Relaxed structures: Fm-3m SrO(100) on P42/nmc ZrO2(100)

4 cells of SrO(100) on 3 of ZrO2(100), with [001] along [001]; the film is strained by +4.8% and +1.0% in the plane and −1.2% along its normal. The learned potential PET-MAD placed the film on the substrate, for up to three pairs of terminations. DFT then relaxed up to 6 Å on each side of the interface, with the rest of the substrate held and the rest of the film rigid, and the same atoms of each slab alone.

The interface (94 O, 28 Sr and 33 Zr atoms), relaxed in r2SCAN+rVV10:
155
Lattice="0 5.2012 0 -10.7875 0 0 0 0 50.4" pbc="T T F"
O -8.991 0.977 7.254
O -5.395 0.977 7.254
O -1.799 0.977 7.254
O -8.99 3.428 7.309
O -5.395 3.428 7.309
O -1.799 3.428 7.309
Zr -7.192 2.107 7.594
Zr -3.596 2.107 7.594
Zr 0 2.107 7.594
Zr -8.989 4.759 8.859
Zr -5.393 4.759 8.859
Zr -1.797 4.759 8.859
O -10.786 0.749 9.113
O -7.19 0.749 9.113
O -3.594 0.749 9.113
O -7.193 3.389 9.146
O -3.597 3.389 9.146
O -0.001 3.389 9.146
O -8.992 4.185 10.923
O -5.396 4.185 10.923
O -1.8 4.185 10.923
O -8.989 1.598 11.077
O -5.393 1.598 11.077
O -1.797 1.598 11.077
Zr -10.785 2.546 11.08
Zr -7.189 2.546 11.08
Zr -3.593 2.546 11.08
Zr -8.99 0 12.765
Zr -5.394 0 12.765
Zr -1.798 0 12.765
O -7.192 1.041 12.765
O -3.596 1.041 12.765
O 0 1.041 12.765
O -7.192 3.642 12.765
O -3.596 3.642 12.765
O 0 3.642 12.765
O -8.99 1.559 14.563
O -5.394 1.559 14.563
O -1.798 1.559 14.563
Zr -7.192 2.601 14.563
Zr -3.596 2.601 14.563
Zr 0 2.601 14.563
O -8.99 4.16 14.563
O -5.394 4.16 14.563
O -1.798 4.16 14.563
Zr -8.99 0 16.361
Zr -5.394 0 16.361
Zr -1.798 0 16.361
O -7.192 1.041 16.361
O -3.596 1.041 16.361
O 0 1.041 16.361
O -7.192 3.642 16.361
O -3.596 3.642 16.361
O 0 3.642 16.361
O -8.99 1.559 18.159
O -5.394 1.559 18.159
O -1.798 1.559 18.159
Zr -7.192 2.601 18.159
Zr -3.596 2.601 18.159
Zr 0 2.601 18.159
O -8.99 4.16 18.159
O -5.394 4.16 18.159
O -1.798 4.16 18.159
Zr -8.99 0 19.957
Zr -5.394 0 19.957
Zr -1.798 0 19.957
O -7.192 1.041 19.957
O -3.596 1.041 19.957
O 0 1.041 19.957
O -7.192 3.642 19.957
O -3.596 3.642 19.957
O 0 3.642 19.957
Zr -3.583 2.5 21.618
O -8.979 1.577 21.739
O -5.424 1.585 21.698
O -1.765 1.591 21.657
Zr -10.768 2.579 21.687
Zr -7.229 2.599 21.734
O -1.766 4.195 21.743
O -8.958 4.194 21.837
O -5.472 4.16 21.774
O -3.562 0.876 23.391
O -3.549 3.534 23.413
O -0.067 3.505 23.53
O -7.117 0.805 23.714
O -10.783 0.901 23.681
O -7.25 3.471 23.739
Zr -5.383 4.866 23.697
Zr -1.741 4.894 23.739
Zr -9.026 4.987 23.886
Zr -3.519 2.231 24.91
Zr -6.867 2.176 25.336
Zr -0.044 2.358 25.285
O -5.208 3.573 25.326
O -5.159 0.995 25.414
O -1.88 1.086 25.428
O -1.892 3.611 25.378
O -8.884 1.482 25.472
O -9.589 4.032 25.58
O -6.488 2.307 27.381
O -0.374 2.294 27.491
Sr -0.277 4.894 27.547
Sr -5.774 4.856 27.619
Sr -8.744 2.312 28.04
Sr -2.833 2.307 27.963
O -3.339 4.83 28.087
O -8.699 4.946 28.204
Sr -5.908 2.284 30.429
O -3.058 2.279 30.378
O -5.845 4.885 30.422
Sr -3.144 4.886 30.435
O -0.493 4.882 30.436
O -8.532 2.297 30.529
Sr -0.415 2.286 30.512
Sr -8.524 4.895 30.484
Sr -8.545 2.287 32.989
O -5.848 2.287 32.989
Sr -3.151 2.287 32.989
O -0.454 2.287 32.989
O -8.545 4.888 32.989
Sr -5.848 4.888 32.989
O -3.151 4.888 32.989
Sr -0.454 4.888 32.989
O -8.545 2.287 35.532
Sr -5.848 2.287 35.532
O -3.151 2.287 35.532
Sr -0.454 2.287 35.532
Sr -8.545 4.888 35.532
O -5.848 4.888 35.532
Sr -3.151 4.888 35.532
O -0.454 4.888 35.532
Sr -8.545 2.287 38.075
O -5.848 2.287 38.075
Sr -3.151 2.287 38.075
O -0.454 2.287 38.075
O -8.545 4.888 38.075
Sr -5.848 4.888 38.075
O -3.151 4.888 38.075
Sr -0.454 4.888 38.075
O -8.552 2.284 40.626
Sr -5.844 2.288 40.621
O -3.159 2.284 40.626
Sr -0.45 2.288 40.621
Sr -8.541 4.888 40.621
O -5.855 4.885 40.626
Sr -3.147 4.888 40.621
O -0.462 4.885 40.626
Sr -8.547 2.285 43.126
O -5.85 2.278 43.071
Sr -3.153 2.285 43.126
O -0.456 2.278 43.071
O -8.547 4.879 43.071
Sr -5.85 4.885 43.126
O -3.153 4.879 43.071
Sr -0.456 4.885 43.126

The strained slab of Fm-3m SrO(100) alone (28 O and 28 Sr atoms), relaxed in r2SCAN+rVV10:
56
Lattice="0 5.2012 0 -10.7875 0 0 0 0 28.8" pbc="T T F"
Sr -8.546 2.289 6.816
Sr -3.152 2.289 6.816
Sr -5.849 4.889 6.816
Sr -0.455 4.889 6.816
O -5.848 2.285 6.866
O -0.454 2.285 6.866
O -8.544 4.886 6.866
O -3.151 4.886 6.866
O -8.546 2.288 9.295
Sr -5.848 2.289 9.32
O -3.152 2.288 9.295
Sr -0.455 2.289 9.32
Sr -8.545 4.89 9.32
O -5.849 4.889 9.295
Sr -3.151 4.89 9.32
O -0.455 4.889 9.295
Sr -8.544 2.29 11.857
O -5.848 2.29 11.857
Sr -3.151 2.29 11.857
O -0.454 2.29 11.857
O -8.544 4.89 11.857
Sr -5.848 4.89 11.857
O -3.151 4.89 11.857
Sr -0.454 4.89 11.857
O -8.544 2.29 14.4
Sr -5.848 2.29 14.4
O -3.151 2.29 14.4
Sr -0.454 2.29 14.4
Sr -8.544 4.89 14.4
O -5.848 4.89 14.4
Sr -3.151 4.89 14.4
O -0.454 4.89 14.4
Sr -8.544 2.29 16.943
O -5.848 2.29 16.943
Sr -3.151 2.29 16.943
O -0.454 2.29 16.943
O -8.544 4.89 16.943
Sr -5.848 4.89 16.943
O -3.151 4.89 16.943
Sr -0.454 4.89 16.943
O -8.552 2.287 19.494
Sr -5.843 2.291 19.489
O -3.158 2.287 19.494
Sr -0.45 2.291 19.489
Sr -8.54 4.891 19.489
O -5.855 4.888 19.494
Sr -3.147 4.891 19.489
O -0.461 4.888 19.494
O -5.849 2.281 21.939
O -0.456 2.281 21.939
O -8.546 4.881 21.939
O -3.152 4.881 21.939
Sr -8.547 2.288 21.995
Sr -3.153 2.288 21.995
Sr -5.85 4.888 21.995
Sr -0.456 4.888 21.995
